Relaxed structures from a DFT study of one Fe atom on free-standing pristine monolayer 1H-MoS2

They can include metastable forms and reference structures, such as a clean host or a free molecule. Learned potentials proposed many of the starting structures, and made any amorphous part.

A slab (FeMo27S54), relaxed in r2SCAN+rVV10:
82
Lattice="14.2758 8.2421 0 -14.2758 8.2421 0 0 0 17" pbc="T T F"
S -3.173 3.654 6.443
S -0.002 3.654 6.443
S 3.172 3.659 6.434
S 6.349 3.666 6.431
S -11.113 6.415 6.443
S -7.934 6.41 6.427
S -4.759 6.41 6.427
S -1.587 6.405 6.432
S 1.584 6.409 6.427
S 4.759 6.41 6.427
S 7.938 6.415 6.443
S -9.521 9.16 6.434
S -6.346 9.159 6.427
S -3.17 9.16 6.434
S -0.004 9.159 6.434
S 3.171 9.159 6.427
S 6.347 9.16 6.434
S -4.752 11.91 6.443
S 1.578 11.91 6.443
S 4.752 11.908 6.432
S 7.929 11.902 6.434
S 1.584 0.915 6.456
S 11.118 6.42 6.5
S 12.688 9.14 6.501
S 9.517 9.157 6.456
S -1.587 11.907 6.456
S -0.017 14.661 6.5
Mo 0.019 1.84 8.017
Mo 3.177 1.834 8.001
Mo -7.934 4.58 7.986
Mo -4.763 4.585 7.989
Mo -1.587 4.579 7.996
Mo 1.588 4.584 7.989
Mo 4.759 4.58 7.986
Mo 7.93 4.579 7.996
Mo -12.674 7.34 8.017
Mo -9.512 7.326 7.989
Mo -6.346 7.326 7.982
Mo -3.174 7.325 7.986
Mo -0.001 7.324 7.986
Mo 3.171 7.326 7.982
Mo 6.338 7.326 7.989
Mo 9.499 7.34 8.017
Mo -7.93 10.074 7.986
Mo -4.763 10.068 7.989
Mo -1.587 10.067 8.002
Mo 1.588 10.068 7.989
Mo 4.756 10.074 7.986
Mo 7.924 10.077 8.001
Mo 11.082 10.082 8.017
Mo -3.17 12.8 8.016
Mo -0.004 12.799 8.017
Mo 3.171 12.821 7.996
Mo 12.689 7.326 8.051
S -6.351 3.672 9.548
S 3.177 3.672 9.547
S 6.341 3.662 9.545
S -7.926 6.41 9.542
S -4.763 6.416 9.542
S -1.587 6.414 9.545
S 1.588 6.415 9.542
S 4.752 6.41 9.542
S -3.178 9.149 9.548
S 0.004 9.149 9.548
S -9.508 9.158 9.547
S -6.349 9.153 9.542
S 3.175 9.152 9.542
S 6.333 9.158 9.548
S 4.76 11.904 9.545
S 1.604 0.927 9.574
S -3.185 3.686 9.555
S 0.01 3.686 9.555
S -11.08 6.409 9.555
S 7.905 6.409 9.555
S 9.497 9.169 9.574
S -4.773 11.885 9.555
S -1.587 11.884 9.574
S 1.599 11.884 9.555
S -1.587 1.038 9.686
S 10.997 6.35 9.686
S 0.104 14.592 9.686
Fe 12.688 7.328 10.573

A slab (FeMo27S54), relaxed in r2SCAN+rVV10:
82
Lattice="14.2758 8.2421 0 -14.2758 8.2421 0 0 0 17" pbc="T T F"
S -6.323 3.654 6.432
S -11.093 6.405 6.442
S -7.918 6.402 6.43
S -4.741 6.395 6.432
S -1.568 6.39 6.441
S 1.604 6.39 6.442
S 4.777 6.395 6.433
S 7.955 6.402 6.43
S -6.328 9.146 6.425
S -3.153 9.146 6.425
S 0.018 9.141 6.43
S 3.189 9.146 6.425
S 6.365 9.146 6.425
S -9.508 9.151 6.442
S 9.544 9.151 6.442
S -7.916 11.896 6.432
S -4.74 11.896 6.425
S -1.564 11.896 6.433
S 1.601 11.896 6.432
S 4.776 11.896 6.425
S -3.146 14.647 6.442
S -1.552 0.914 6.501
S 0.018 3.633 6.501
S -3.152 3.651 6.455
S 3.189 3.651 6.456
S -12.687 9.156 6.501
S 0.018 14.644 6.456
Mo -3.171 1.834 8.016
Mo -7.914 4.568 7.984
Mo -4.746 4.571 8
Mo -1.588 4.575 8.016
Mo 1.625 4.575 8.017
Mo 4.782 4.571 8
Mo -9.499 7.315 7.994
Mo -6.328 7.316 7.984
Mo -3.157 7.32 7.987
Mo 0.018 7.315 7.994
Mo 3.194 7.32 7.987
Mo 6.364 7.316 7.984
Mo 9.535 7.315 7.994
Mo -11.068 10.076 8.017
Mo -7.907 10.063 7.987
Mo -4.74 10.062 7.98
Mo -1.568 10.061 7.984
Mo 1.605 10.061 7.984
Mo 4.777 10.062 7.98
Mo 7.943 10.063 7.987
Mo -6.325 12.81 7.984
Mo -3.157 12.805 7.987
Mo 0.018 12.804 8
Mo 3.194 12.805 7.987
Mo -1.565 15.536 8.017
Mo 1.601 15.536 8.016
Mo 0.018 1.82 8.052
S -7.91 6.398 9.543
S -4.746 6.408 9.546
S 4.782 6.408 9.546
S 7.946 6.398 9.543
S -6.321 9.147 9.54
S 6.357 9.147 9.54
S -3.157 9.152 9.54
S 0.018 9.15 9.543
S 3.193 9.152 9.54
S -7.902 11.894 9.546
S -4.743 11.889 9.54
S -1.573 11.885 9.546
S 1.61 11.885 9.546
S 4.78 11.889 9.54
S 7.939 11.894 9.546
S -3.173 3.663 9.573
S 3.209 3.663 9.573
S -1.579 6.422 9.554
S 1.616 6.422 9.554
S -9.473 9.145 9.554
S 9.51 9.145 9.554
S -3.168 14.62 9.554
S 0.018 14.62 9.573
S 3.205 14.62 9.554
S 0.018 3.773 9.685
S -12.567 9.086 9.685
S 12.603 9.087 9.685
Fe 0.019 1.821 10.575

A slab (FeMo27S54), relaxed in r2SCAN+rVV10:
82
Lattice="14.2758 8.2421 0 -14.2758 8.2421 0 0 0 17" pbc="T T F"
S -6.352 3.667 6.516
S -3.17 3.663 6.535
S 3.168 3.663 6.535
S 6.35 3.667 6.516
S -7.946 6.416 6.524
S -4.763 6.411 6.512
S -1.585 6.396 6.524
S 1.583 6.396 6.524
S 4.761 6.411 6.512
S 7.944 6.416 6.524
S -9.52 9.155 6.535
S -6.344 9.161 6.512
S -3.172 9.155 6.512
S -0.001 9.151 6.516
S 3.17 9.155 6.512
S 6.342 9.161 6.512
S 9.518 9.155 6.535
S -4.748 11.915 6.524
S -1.589 11.908 6.535
S 1.587 11.908 6.535
S 4.746 11.915 6.524
S -1.57 0.906 6.629
S 1.568 0.906 6.629
S -0.001 3.628 6.58
S -11.135 6.428 6.581
S 11.133 6.428 6.58
S -0.001 14.672 6.629
Mo -3.204 1.849 8.104
Mo 3.202 1.849 8.103
Mo -7.936 4.581 8.077
Mo -4.769 4.587 8.076
Mo -1.594 4.583 8.102
Mo 1.591 4.583 8.101
Mo 4.767 4.587 8.075
Mo 7.933 4.581 8.076
Mo -9.511 7.33 8.101
Mo -6.346 7.329 8.07
Mo -3.176 7.325 8.07
Mo -0.001 7.322 8.077
Mo 3.174 7.325 8.07
Mo 6.344 7.329 8.07
Mo 9.509 7.33 8.101
Mo -7.921 10.078 8.075
Mo -4.757 10.073 8.07
Mo -1.589 10.062 8.075
Mo 1.587 10.062 8.075
Mo 4.755 10.073 8.07
Mo 7.919 10.078 8.076
Mo -3.174 12.814 8.101
Mo -0.001 12.785 8.103
Mo 3.172 12.813 8.101
Mo -0.001 1.834 8.183
Mo -12.689 7.325 8.183
Mo 12.687 7.325 8.183
S -6.354 3.668 9.631
S 3.2 3.693 9.65
S 6.352 3.668 9.631
S -7.918 6.408 9.639
S -4.764 6.418 9.628
S -1.592 6.424 9.639
S 1.59 6.424 9.639
S 4.762 6.418 9.628
S 7.916 6.408 9.639
S -0.001 9.148 9.631
S 3.175 9.15 9.627
S -6.337 9.159 9.627
S -3.178 9.15 9.627
S 6.335 9.158 9.628
S -4.769 11.894 9.639
S -1.599 11.866 9.65
S 1.597 11.865 9.65
S 4.767 11.894 9.639
S -3.202 3.693 9.65
S -0.001 3.702 9.68
S -11.071 6.391 9.68
S 11.069 6.391 9.679
S -9.478 9.168 9.65
S 9.476 9.168 9.65
S -1.718 0.991 9.807
S 1.716 0.991 9.807
S -0.001 14.501 9.807
Fe -0.001 0 10.488

A slab (FeMo27S54), relaxed in r2SCAN+rVV10:
82
Lattice="14.2758 8.2421 0 -14.2758 8.2421 0 0 0 17" pbc="T T F"
S 1.582 0.923 6.535
S -6.349 3.671 6.512
S -3.172 3.655 6.524
S -0.003 3.655 6.524
S 3.175 3.671 6.512
S 6.358 3.676 6.524
S -11.106 6.415 6.535
S -7.93 6.421 6.512
S -4.758 6.415 6.512
S -1.587 6.411 6.516
S 1.584 6.415 6.512
S 4.755 6.421 6.512
S 7.932 6.415 6.535
S -9.512 9.169 6.516
S -6.333 9.175 6.524
S -3.175 9.168 6.535
S 0 9.168 6.535
S 3.159 9.175 6.524
S 6.337 9.169 6.516
S 9.519 9.165 6.535
S 4.744 11.919 6.524
S 12.688 9.13 6.58
S -4.729 11.93 6.58
S -1.587 11.932 6.628
S 1.555 11.93 6.58
S -3.157 14.651 6.628
S -0.018 14.651 6.628
Mo -3.18 1.843 8.101
Mo 0.005 1.843 8.101
Mo 3.181 1.847 8.075
Mo -7.932 4.589 8.07
Mo -4.762 4.585 8.07
Mo -1.587 4.582 8.077
Mo 1.587 4.585 8.07
Mo 4.758 4.589 8.07
Mo 7.923 4.59 8.101
Mo -9.507 7.338 8.075
Mo -6.343 7.333 8.07
Mo -3.176 7.322 8.075
Mo 0.001 7.322 8.075
Mo 3.169 7.333 8.07
Mo 6.332 7.338 8.075
Mo -12.66 7.351 8.103
Mo 9.485 7.351 8.103
Mo -1.587 10.046 8.103
Mo -7.928 10.083 8.076
Mo -4.76 10.074 8.101
Mo 1.586 10.074 8.101
Mo 4.754 10.083 8.076
Mo 7.921 10.089 8.075
Mo 3.178 12.832 8.101
Mo 12.688 7.335 8.182
Mo -3.175 12.828 8.182
Mo 0.001 12.827 8.182
S 1.614 0.953 9.65
S -6.351 3.678 9.628
S -3.178 3.684 9.639
S 0.004 3.684 9.639
S 3.176 3.678 9.628
S 6.33 3.668 9.639
S -11.065 6.428 9.65
S -7.923 6.418 9.628
S -4.764 6.41 9.628
S -1.587 6.408 9.631
S 1.589 6.41 9.628
S 4.749 6.418 9.628
S 7.89 6.428 9.65
S -3.185 9.126 9.65
S 0.01 9.126 9.65
S -9.51 9.17 9.631
S -6.355 9.155 9.639
S 3.18 9.155 9.639
S 6.335 9.17 9.631
S 9.487 9.195 9.65
S 4.771 11.91 9.639
S -1.587 0.962 9.679
S -4.793 11.894 9.679
S 1.619 11.893 9.679
S 10.971 6.494 9.807
S -1.587 11.762 9.806
S 0.13 14.735 9.806
Fe -1.588 13.745 10.488

A slab (FeMo27S54, net moment 2 μB), relaxed in r2SCAN+rVV10:
82
Lattice="14.2758 8.2421 0 -14.2758 8.2421 0 0 0 17" pbc="T T F"
S -1.632 1.246 6.874
S 3.158 3.623 6.945
S -6.308 3.653 6.948
S -3.179 3.973 6.855
S 7.852 6.296 6.877
S -7.949 6.388 6.941
S 1.623 6.417 6.936
S 4.77 6.362 6.941
S -4.792 6.502 6.937
S -1.554 6.527 6.931
S -9.566 9.114 6.942
S -6.389 9.149 6.936
S 3.262 9.103 6.936
S 6.43 9.123 6.947
S -3.174 9.171 6.938
S 0.061 9.152 6.938
S -7.967 11.843 6.937
S -4.789 11.833 6.925
S 1.727 11.783 6.901
S 4.824 11.86 6.94
S -3.171 14.515 6.942
S 0.051 14.453 6.945
S 1.512 0.882 6.952
S 0.009 3.757 6.954
S 9.674 9.114 7.019
S -1.53 11.821 6.962
S 3.157 14.603 6.958
Mo -0.003 1.922 8.5
Mo -3.126 2.332 8.5
Mo 4.749 4.531 8.5
Mo 1.605 4.605 8.5
Mo -4.771 4.698 8.5
Mo -1.583 4.745 8.5
Mo 9.334 7.104 8.499
Mo -9.538 7.288 8.5
Mo -6.386 7.347 8.5
Mo 3.215 7.292 8.5
Mo 6.359 7.271 8.499
Mo -3.175 7.379 8.5
Mo 0.052 7.357 8.5
Mo 11.605 8.148 8.499
Mo -11.15 10.026 8.5
Mo -7.978 10.033 8.5
Mo -4.79 10.041 8.5
Mo -1.553 10.025 8.5
Mo 1.685 10.01 8.5
Mo 4.837 10.027 8.5
Mo 8.003 10.057 8.499
Mo 0.202 12.635 8.5
Mo -6.382 12.746 8.499
Mo -3.216 12.688 8.5
Mo 3.231 12.743 8.5
Mo 6.377 12.799 8.5
Fe -1.416 14.615 8.499
Mo 1.539 15.504 8.5
S 1.512 0.882 10.048
S 0.009 3.756 10.046
S 9.674 9.113 9.98
S -1.53 11.821 10.038
S 3.156 14.604 10.042
S -1.632 1.246 10.125
S 3.158 3.623 10.054
S -6.308 3.653 10.051
S -3.179 3.973 10.145
S 7.852 6.296 10.121
S -7.949 6.388 10.059
S 1.623 6.417 10.064
S 4.77 6.362 10.058
S -4.792 6.501 10.063
S -1.554 6.527 10.069
S -9.566 9.114 10.058
S -6.389 9.149 10.064
S 3.262 9.103 10.063
S 6.43 9.123 10.052
S -3.174 9.171 10.062
S 0.061 9.152 10.062
S -7.967 11.843 10.063
S -4.789 11.833 10.074
S 1.727 11.783 10.099
S 4.824 11.86 10.06
S -3.171 14.516 10.056
S 0.05 14.454 10.054

A slab (FeMo27S54, net moment 2 μB), relaxed in r2SCAN+rVV10:
82
Lattice="14.2758 8.2421 0 -14.2758 8.2421 0 0 0 17" pbc="T T F"
S 0.278 14.489 6.554
S -11.013 6.377 6.825
S -9.511 9.136 6.85
S 0.019 9.159 6.85
S 1.658 11.84 6.825
S 1.556 0.954 6.874
S -0.018 3.654 6.933
S 3.175 3.651 6.866
S -7.893 6.362 6.878
S -4.747 6.394 6.895
S -1.581 6.413 6.882
S 1.597 6.413 6.859
S 4.776 6.404 6.895
S -6.344 9.143 6.859
S 3.231 9.145 6.878
S -3.163 9.157 6.866
S -7.933 11.895 6.882
S -4.762 11.921 6.933
S -1.637 11.907 6.874
S 4.829 11.862 6.89
S -3.162 3.661 6.964
S 7.935 6.398 6.964
S 6.429 9.145 6.977
S 7.982 11.834 6.977
S 11.121 6.438 7.172
S 9.605 9.104 7.164
S 12.672 9.125 7.172
Fe -1.169 15.325 7.949
Mo 0.049 12.801 8.32
Mo 1.625 15.531 8.321
Mo 1.604 4.597 8.427
Mo 4.747 4.555 8.435
Mo -9.487 7.305 8.411
Mo -6.34 7.323 8.43
Mo -3.16 7.344 8.435
Mo 0.014 7.343 8.417
Mo 3.175 7.32 8.43
Mo -11.092 10.049 8.415
Mo -7.94 10.049 8.417
Mo -4.768 10.045 8.427
Mo -1.561 10.072 8.415
Mo 1.617 10.053 8.411
Mo 3.214 12.794 8.397
Mo -4.747 4.613 8.506
Mo -1.583 4.638 8.492
Mo 6.319 7.294 8.506
Mo 4.788 10.055 8.473
Mo -6.397 12.785 8.492
Mo 6.373 12.8 8.473
Mo 0.045 1.88 8.552
Mo 7.966 10.051 8.593
Mo -3.194 12.754 8.552
Mo -3.12 2.027 8.703
Mo 9.371 7.179 8.702
Mo 11.913 7.772 9.521
S -0.096 14.705 9.762
S 1.598 11.909 9.931
S 3.172 14.636 9.931
S 3.17 3.635 9.98
S 0.065 3.772 10.028
S -7.923 6.412 9.995
S 1.591 6.428 9.981
S 4.7 6.374 10.011
S -4.759 6.475 10.011
S -1.561 6.485 10.007
S -12.644 9.097 9.978
S -9.514 9.127 9.973
S -6.359 9.141 9.981
S 3.173 9.146 9.995
S -3.152 9.17 9.98
S 0.025 9.166 9.973
S -7.985 11.841 10.007
S -4.823 11.79 10.028
S -1.513 11.892 9.978
S 4.759 11.902 10.007
S -6.337 3.69 10.08
S -3.173 3.888 10.147
S 7.733 6.294 10.147
S 6.323 9.133 10.08
S 9.575 9.121 10.188
S -1.496 1.426 10.446
S -3.571 14.315 10.446

A slab (FeMo27S54), relaxed in r2SCAN+rVV10:
82
Lattice="14.2758 8.2421 0 -14.2758 8.2421 0 0 0 17" pbc="T T F"
Fe -1.586 15.554 6.425
S -1.585 1.02 7.316
S -3.277 14.577 7.317
S 0.104 14.577 7.318
S -3.182 3.669 7.447
S 0.011 3.671 7.446
S 7.905 6.392 7.445
S -12.671 9.152 7.427
S 9.5 9.151 7.426
S -4.773 11.868 7.446
S -1.586 11.869 7.427
S 1.601 11.869 7.445
S 3.199 14.634 7.446
S 3.177 3.657 7.453
S -7.923 6.393 7.459
S -4.76 6.399 7.459
S -1.585 6.398 7.457
S 1.589 6.402 7.459
S 4.752 6.395 7.459
S -9.506 9.142 7.453
S -6.347 9.137 7.459
S -3.177 9.133 7.453
S 0.005 9.135 7.454
S 3.176 9.138 7.459
S 6.335 9.142 7.453
S -7.934 11.887 7.456
S 4.763 11.888 7.457
S 7.929 11.898 7.454
Mo -1.585 15.551 8.949
Mo 0.021 1.825 8.984
Mo -4.759 4.568 9.013
Mo -1.585 4.564 9.007
Mo 1.589 4.57 9.012
Mo 4.76 4.565 9.015
Mo -12.671 7.323 8.984
Mo -9.509 7.31 9.012
Mo -6.343 7.31 9.019
Mo -3.172 7.309 9.016
Mo 0.001 7.31 9.016
Mo 3.172 7.312 9.019
Mo 6.338 7.311 9.012
Mo 9.499 7.322 8.983
Mo -11.097 10.061 8.999
Mo -7.929 10.058 9.015
Mo -4.761 10.052 9.012
Mo -1.587 10.052 9
Mo 1.59 10.053 9.012
Mo 4.758 10.058 9.015
Mo 7.927 10.06 8.999
Mo 11.084 10.065 8.984
Mo -6.346 12.804 9.005
Mo -3.169 12.784 8.984
Mo -0.003 12.783 8.984
Mo 3.174 12.804 9.006
Mo 6.346 12.806 9.015
S -12.69 9.141 10.544
S 9.519 9.14 10.544
S 12.691 9.123 10.498
S -1.587 11.892 10.545
S -3.157 14.646 10.501
S -0.014 14.646 10.501
S -3.17 3.636 10.559
S 0 3.639 10.559
S 3.172 3.643 10.566
S -7.93 6.393 10.574
S -4.756 6.394 10.575
S -1.585 6.389 10.571
S 1.585 6.395 10.575
S 4.76 6.394 10.574
S 7.938 6.398 10.558
S -9.52 9.144 10.566
S -6.345 9.143 10.574
S -3.168 9.144 10.568
S -0.003 9.146 10.567
S 3.173 9.145 10.574
S 6.349 9.144 10.567
S -7.927 11.892 10.569
S -4.751 11.894 10.559
S 1.579 11.895 10.559
S 4.756 11.892 10.569
S 7.934 11.884 10.567
S 3.167 14.641 10.558
